Relaxed point defects in ZnGeP2 (I-42d)

Each is one defect in a periodic cell, named by the atoms that it adds and removes. Nearby atoms may have rearranged, and its site needn't be the most stable one. Unless it was free, the lattice is the bulk crystal's, which may come from another functional.

Si in place of one P atom (Ge12P23SiZn12, charge +1), loosely relaxed in r2SCAN:
48
Lattice="2.7235 -8.1706 -5.3644 2.7235 8.1706 -5.3644 8.1706 -2.7235 5.3644" pbc="T T T"
Zn 5.453 -2.707 -8.058
Ge 8.158 0.023 -7.963
Zn 5.379 2.753 -7.989
P 4.101 -4.08 -6.732
P 6.815 -1.37 -6.682
P 4.097 1.307 -6.703
Zn 2.734 -2.714 -5.382
Zn 2.724 2.739 -5.365
Ge 5.44 5.456 -5.353
Ge 5.437 -5.423 -5.346
Zn 8.196 -2.735 -5.349
Ge 5.459 -0.019 -5.333
Si 4.067 -6.867 -4.069
P 6.816 -4.074 -4.027
P 12.224 -4.103 -4.046
P 4.096 -1.37 -4.017
P 9.566 -1.362 -4.034
P 6.799 1.367 -4.026
P 4.105 4.089 -4.04
Zn 8.173 -5.451 -2.684
Ge 5.458 -2.728 -2.69
Ge 10.89 -2.736 -2.691
Zn 2.727 0.016 -2.682
Zn 8.175 -0.002 -2.692
Ge 5.444 2.728 -2.687
P 9.519 -9.511 -1.395
P 4.094 -4.075 -1.359
P 9.529 -4.063 -1.353
P 4.084 1.4 -1.353
P 9.535 1.379 -1.361
P 6.817 4.072 -1.364
P 6.845 -6.829 -1.315
P 1.368 -1.369 -1.348
P 6.812 -1.379 -1.35
Ge 8.193 -8.183 0.002
Zn 5.454 -5.45 0
Ge 8.178 -2.712 -0.001
Zn 5.44 0.008 -0.013
Ge 8.156 2.717 -0.004
Zn 10.826 5.43 -0.024
P 9.539 -6.807 1.317
P 6.832 -4.082 1.317
P 9.525 -1.351 1.329
P 4.047 -1.322 1.327
P 6.82 1.357 1.322
Ge 8.173 -5.44 2.687
Zn 5.436 -2.72 2.659
Ge 8.179 0.019 2.677

Si in place of one P atom (Ge12P23SiZn12, atomic moments summing to 0.5 μB), loosely relaxed in r2SCAN:
48
Lattice="2.7235 -8.1706 -5.3644 2.7235 8.1706 -5.3644 8.1706 -2.7235 5.3644" pbc="T T T"
Zn 5.458 -2.709 -8.058
Ge 8.173 0.019 -8.002
Zn 5.394 2.735 -8.01
P 4.1 -4.085 -6.728
P 6.828 -1.364 -6.69
P 4.088 1.305 -6.695
Ge 5.446 -5.432 -5.363
Zn 2.737 -2.722 -5.376
Zn 8.194 -2.73 -5.354
Ge 5.469 -0.021 -5.353
Zn 2.73 2.728 -5.364
Si 4.071 -6.845 -4.053
P 6.816 -4.08 -4.028
P 12.224 -4.104 -4.042
P 4.106 -1.364 -4.02
P 9.568 -1.358 -4.029
P 6.801 1.362 -4.027
P 4.112 4.089 -4.036
Zn 8.176 -5.45 -2.683
Ge 5.463 -2.731 -2.7
Ge 10.896 -2.734 -2.698
Zn 2.732 0.01 -2.68
Zn 8.178 -0.002 -2.689
Ge 5.453 2.724 -2.695
P 9.522 -9.512 -1.383
P 4.096 -4.076 -1.36
P 4.095 1.399 -1.352
P 9.54 1.38 -1.351
P 6.817 4.063 -1.355
P 6.843 -6.837 -1.318
P 9.539 -4.063 -1.347
P 1.366 -1.374 -1.339
P 6.811 -1.385 -1.346
Ge 8.195 -8.179 -0.002
Zn 5.462 -5.453 -0.006
Ge 2.73 -2.721 -0.001
Ge 8.182 -2.716 -0.008
Zn 5.443 0.001 -0.01
Ge 8.159 2.712 -0.007
Zn 10.839 5.435 -0.021
P 9.528 -6.805 1.334
P 6.835 -4.079 1.324
P 9.521 -1.356 1.337
P 4.058 -1.347 1.334
P 6.825 1.354 1.331
Ge 8.175 -5.441 2.679
Zn 5.44 -2.725 2.659
Ge 8.179 0.012 2.677

Si in place of one P atom (Ge32P63SiZn32, charge -1), relaxed in r2SCAN:
128
Lattice="0 -10.8941 -10.7288 -10.8941 0 -10.7288 10.8941 0 -10.7288" pbc="T T T"
P -1.371 -9.551 -28.149
P -4.101 -9.528 -25.486
P 1.338 -9.535 -25.486
P -1.334 -6.807 -25.486
Zn -8.166 -10.878 -24.125
Ge -5.441 -8.179 -24.142
Ge -0.001 -8.174 -24.144
Zn -2.716 -5.446 -24.144
P -6.804 -9.484 -22.802
P -1.364 -9.512 -22.798
P 4.088 -9.51 -22.801
P -4.08 -6.828 -22.804
P 1.361 -6.829 -22.802
P -1.363 -4.061 -22.798
Zn -5.472 -10.891 -21.459
Zn 5.453 -10.892 -21.459
Ge -2.727 -8.171 -21.456
Ge 2.725 -8.168 -21.46
Zn 0.002 -5.442 -21.459
Ge -8.192 -8.189 -21.439
Ge -2.732 -2.731 -21.447
Si -9.592 -9.535 -20.127
P -4.071 -9.532 -20.116
P 1.385 -9.531 -20.117
P 6.839 -9.533 -20.117
P -6.821 -6.8 -20.138
P -1.387 -6.805 -20.115
P 4.065 -6.806 -20.117
P -4.069 -4.093 -20.115
P 1.384 -4.077 -20.119
P -1.394 -1.373 -20.127
Ge -8.201 -10.869 -18.793
Zn -5.468 -8.171 -18.779
Zn -0.001 -8.167 -18.777
Zn 5.454 -8.17 -18.781
Zn 10.885 -8.164 -18.772
Ge -8.162 -5.469 -18.78
Ge -2.728 -5.447 -18.769
Ge 2.723 -5.44 -18.778
Zn -5.451 -2.73 -18.775
Zn 0.007 -2.706 -18.774
Ge -2.712 -0.001 -18.774
P -6.802 -9.575 -17.432
P -1.363 -9.553 -17.435
P 4.089 -9.552 -17.434
P -9.538 -6.794 -17.434
P -4.09 -6.794 -17.434
P 1.362 -6.783 -17.435
P 6.814 -6.784 -17.44
P -6.815 -4.112 -17.432
P -1.36 -4.102 -17.439
P 4.087 -4.105 -17.43
P 1.38 -1.351 -17.423
P -4.087 -1.343 -17.439
Ge -5.443 -10.883 -16.094
Ge 0.002 -10.89 -16.09
Zn -8.162 -8.182 -16.108
Zn -2.722 -8.168 -16.092
Zn 2.725 -8.167 -16.093
Zn 8.17 -8.168 -16.096
Ge -10.878 -5.449 -16.1
Ge -5.447 -5.448 -16.093
Ge -0.002 -5.443 -16.092
Ge 5.452 -5.449 -16.098
Zn -8.166 -2.723 -16.09
Zn -2.722 -2.722 -16.095
Zn 2.723 -2.724 -16.089
Ge -5.442 -0.001 -16.092
Ge 0.004 -0.01 -16.107
P -6.786 -6.813 -14.752
P -1.337 -6.809 -14.75
P 4.116 -6.808 -14.754
P -9.555 -4.087 -14.755
P 1.341 -4.086 -14.752
P 6.79 -4.083 -14.753
P -1.337 -1.363 -14.75
P 4.113 -1.36 -14.753
P -4.101 -9.534 -14.749
P 1.339 -9.527 -14.749
P -4.109 -4.083 -14.75
P -6.79 -1.353 -14.747
Ge -5.438 -8.168 -13.41
Ge 0.004 -8.164 -13.396
Zn -8.167 -5.444 -13.417
Zn -2.721 -5.445 -13.411
Zn 2.724 -5.448 -13.421
Ge -10.877 -2.729 -13.408
Ge -5.45 -2.72 -13.408
Ge -0.001 -2.728 -13.41
Ge 5.449 -2.72 -13.411
Zn -2.725 -0.002 -13.417
Zn 2.724 0 -13.417
P -1.373 -9.516 -12.084
P -4.083 -6.826 -12.062
P 1.382 -6.821 -12.082
P -6.818 -4.057 -12.069
P -1.359 -4.067 -12.062
P 4.088 -4.065 -12.077
P -9.543 -1.378 -12.073
P -4.092 -1.373 -12.068
P 1.365 -1.386 -12.069
P 6.812 -1.385 -12.068
Ge -2.709 -8.17 -10.729
Zn 0.01 -5.465 -10.733
Zn -5.449 -5.436 -10.733
Zn 5.449 -5.447 -10.733
Ge -8.166 -2.701 -10.722
Ge -2.73 -2.721 -10.734
Ge 2.724 -2.732 -10.728
Zn 0 -0.002 -10.731
Zn 10.879 -0.014 -10.739
P -1.385 -6.804 -9.374
P -4.073 -4.072 -9.385
P 1.387 -4.094 -9.384
P -6.827 -1.364 -9.365
P -1.386 -1.364 -9.389
P 4.065 -1.363 -9.389
Ge -2.728 -5.439 -8.063
Zn 0.003 -2.727 -8.051
Zn -5.45 -2.719 -8.048
Ge -2.728 -0.001 -8.048
Ge 2.726 0 -8.045
P -1.359 -4.112 -6.71
P -4.082 -1.343 -6.7
P 1.363 -1.34 -6.703
Zn -2.712 -2.725 -5.369
P -1.331 -1.367 -4.019
Zn -2.724 -0.002 -2.69
